Relaxed structures: Pnnm NiSb2(101) on I4/mmm SnF4(001)

2 cells of NiSb2(101) on 5 of SnF4(001), with [11-1] along [120]; the film is strained by +2.1% and −0.3% in the plane and −0.5% along its normal. The learned potential PET-MAD placed the film on the substrate, for up to three pairs of terminations. DFT then relaxed up to 6 Å on each side of the interface, with the rest of the substrate held and the rest of the film rigid, and the same atoms of each slab alone.

The interface (100 F, 16 Ni, 32 Sb and 25 Sn atoms), relaxed in r2SCAN+rVV10:
173
Lattice="4.0647 8.1294 0 -8.1294 4.0647 0 0 0 44.8" pbc="T T F"
F -4.076 4.065 6.715
F -0.011 4.065 6.715
F -4.076 8.13 6.715
F -0.011 8.13 6.715
F 4.053 8.13 6.715
F -0.002 2.03 8.577
F -6.101 4.061 8.578
Sn -4.068 4.061 8.592
F -2.037 4.061 8.578
Sn -0.004 4.061 8.592
F 2.028 4.061 8.578
F -4.066 6.095 8.577
F -0.002 6.095 8.577
Sn -4.068 8.126 8.592
F -2.037 8.126 8.578
Sn -0.004 8.126 8.592
F 2.028 8.126 8.578
Sn 4.061 8.126 8.592
F -4.066 10.159 8.577
F -0.002 10.159 8.577
F -0.004 0.003 10.482
F -4.069 4.067 10.482
F -0.004 4.067 10.482
F -4.069 8.132 10.482
F -0.004 8.132 10.482
F -2.034 2.034 10.615
F -6.099 6.099 10.615
F -2.034 6.099 10.615
F 2.03 6.099 10.615
F -2.034 10.163 10.615
F -4.065 2.032 12.507
Sn -2.032 2.032 12.507
F 0 2.032 12.507
F -6.097 4.065 12.507
F -2.032 4.065 12.507
F 2.032 4.065 12.507
Sn -6.097 6.097 12.507
F -4.065 6.097 12.507
Sn -2.032 6.097 12.507
F 0 6.097 12.507
Sn 2.032 6.097 12.507
F -2.032 8.129 12.507
F 2.032 8.129 12.507
F -4.065 10.162 12.507
Sn -2.032 10.162 12.507
F 0 0 14.41
F -2.032 2.032 14.407
F -4.065 4.065 14.41
F 0 4.065 14.41
F -6.097 6.097 14.407
F -2.032 6.097 14.407
F 2.032 6.097 14.407
F -4.065 8.129 14.41
F 0 8.129 14.41
F -2.032 10.162 14.407
Sn 0 0 16.31
F -4.065 2.032 16.31
F 0 2.032 16.31
F -6.097 4.065 16.31
Sn -4.065 4.065 16.31
F -2.032 4.065 16.31
Sn 0 4.065 16.31
F 2.032 4.065 16.31
F -4.065 6.097 16.31
F 0 6.097 16.31
Sn -4.065 8.129 16.31
F -2.032 8.129 16.31
Sn 0 8.129 16.31
F 2.032 8.129 16.31
F -4.065 10.162 16.31
F 0 0 18.21
F -2.032 2.032 18.213
F -4.065 4.065 18.21
F 0 4.065 18.21
F -6.097 6.097 18.213
F -2.032 6.097 18.213
F 2.032 6.097 18.213
F -4.065 8.129 18.21
F 0 8.129 18.21
F -2.032 10.162 18.213
F -4.065 2.032 20.113
Sn -2.032 2.032 20.113
F 0 2.032 20.113
F -6.097 4.065 20.113
F -2.032 4.065 20.113
F 2.032 4.065 20.113
Sn -6.097 6.097 20.113
F -4.065 6.097 20.113
Sn -2.032 6.097 20.113
F 0 6.097 20.113
Sn 2.032 6.097 20.113
F -2.032 8.129 20.113
F 2.032 8.129 20.113
F -4.065 10.162 20.113
Sn -2.032 10.162 20.113
F -0.009 4.059 21.925
F -4.063 8.153 21.913
F -2.028 2.034 22.015
F -4.106 4.024 22.031
F -6.102 6.104 22.017
F -2.026 6.102 22.015
F 2.036 6.101 22.016
F 0.014 8.183 22.048
F -2.045 10.163 22.016
F 0.002 0.022 22.052
Sn -0.02 4.081 23.814
Sn -4.082 8.148 23.802
Sn -0.007 0.017 23.945
Sn -4.075 4.086 23.923
F -2.046 4.052 23.923
F 2.007 4.081 23.933
F -4.067 6.116 23.907
F -0.007 6.114 23.924
Sn -0.01 8.147 23.94
F 0.015 2.049 24.009
F -6.101 4.066 24.05
F -2.046 8.157 24
F 2.025 8.164 24.035
F -4.079 10.179 23.988
F -4.076 2.052 24.113
F -0.082 4.125 25.728
F -4.139 8.107 25.722
F -3.998 4.215 25.823
F -0.018 8.059 25.843
F -4.065 12.189 25.849
Sb -1.75 1.94 28.071
Sb -1.161 10.282 28.088
Sb 0.91 4.224 28.242
Sb -3.76 8.04 28.3
Ni -3.417 3.714 28.849
Ni 0.62 1.782 28.883
Ni 2.705 5.787 28.942
Ni -1.378 7.868 28.921
Sb -1.523 5.336 29.224
Sb -5.028 5.658 29.229
Sb 1.099 7.746 29.205
Sb -3.527 11.451 29.205
Sb -0.15 2.486 31.082
Sb -3.608 2.705 31.053
Sb -2.197 8.57 31.104
Sb -5.664 8.798 31.12
Ni -1.757 4.353 31.696
Ni -5.806 6.328 31.7
Ni 0.291 8.375 31.682
Ni -3.797 10.456 31.688
Sb -5.943 3.861 32.335
Sb 2.743 8.282 32.339
Sb 0.141 5.908 32.362
Sb -3.351 6.239 32.364
Sb -1.595 3.391 34.08
Sb -6.253 7.201 34.078
Sb -0.156 9.233 34.078
Sb -3.628 9.489 34.08
Ni -1.786 0.959 34.827
Ni -5.832 2.937 34.824
Ni 0.265 4.97 34.824
Ni -3.818 7.056 34.827
Sb -3.929 4.578 35.249
Sb -7.407 4.853 35.248
Sb 2.168 6.611 35.249
Sb -1.31 6.886 35.248
Sb -2.968 1.492 37.147
Sb -0.364 3.831 37.144
Sb -5 7.588 37.147
Sb -2.397 9.928 37.144
Ni -0.513 1.295 37.293
Ni -4.612 3.428 37.289
Ni 1.486 5.461 37.289
Ni -2.546 7.393 37.293
Sb -2.807 4.983 38.167
Sb -6.266 5.199 38.164
Sb 3.29 7.016 38.167
Sb -0.169 7.231 38.164

The strained slab of Pnnm NiSb2(101) alone (16 Ni and 32 Sb atoms), relaxed in r2SCAN+rVV10:
48
Lattice="4.0647 8.1294 0 -8.1294 4.0647 0 0 0 24" pbc="T T F"
Sb -1.63 1.998 7.006
Sb 0.996 4.28 7.006
Sb -3.662 8.095 7.006
Sb -1.036 10.377 7.006
Ni 0.746 1.849 7.759
Ni -3.289 3.793 7.758
Ni 2.808 5.825 7.758
Ni -1.286 7.946 7.759
Sb -1.39 5.412 8.095
Sb -4.892 5.758 8.095
Sb 1.205 7.791 8.095
Sb -3.422 11.509 8.095
Sb 0.016 2.561 9.963
Sb -3.445 2.785 9.961
Sb -2.017 8.658 9.963
Sb -5.477 8.882 9.961
Ni -1.588 4.436 10.565
Ni -5.637 6.42 10.564
Ni 0.46 8.452 10.564
Ni -3.62 10.533 10.565
Sb -5.775 3.955 11.22
Sb 0.322 5.987 11.22
Sb -3.179 6.324 11.221
Sb 2.918 8.357 11.221
Sb -6.057 7.294 12.949
Sb 0.04 9.327 12.949
Sb -1.399 3.485 12.951
Sb -3.432 9.582 12.951
Ni -1.59 1.052 13.698
Ni -5.636 3.031 13.695
Ni 0.461 5.063 13.695
Ni -3.622 7.149 13.698
Sb -3.733 4.671 14.12
Sb -7.211 4.947 14.119
Sb 2.364 6.704 14.12
Sb -1.114 6.979 14.119
Sb -2.772 1.585 16.018
Sb -0.168 3.924 16.015
Sb -4.804 7.682 16.018
Sb -2.201 10.021 16.015
Ni -0.317 1.389 16.164
Ni -4.415 3.522 16.16
Ni 1.682 5.554 16.16
Ni -2.35 7.486 16.164
Sb -2.611 5.076 17.038
Sb -6.071 5.292 17.035
Sb 3.486 7.109 17.038
Sb 0.027 7.325 17.035
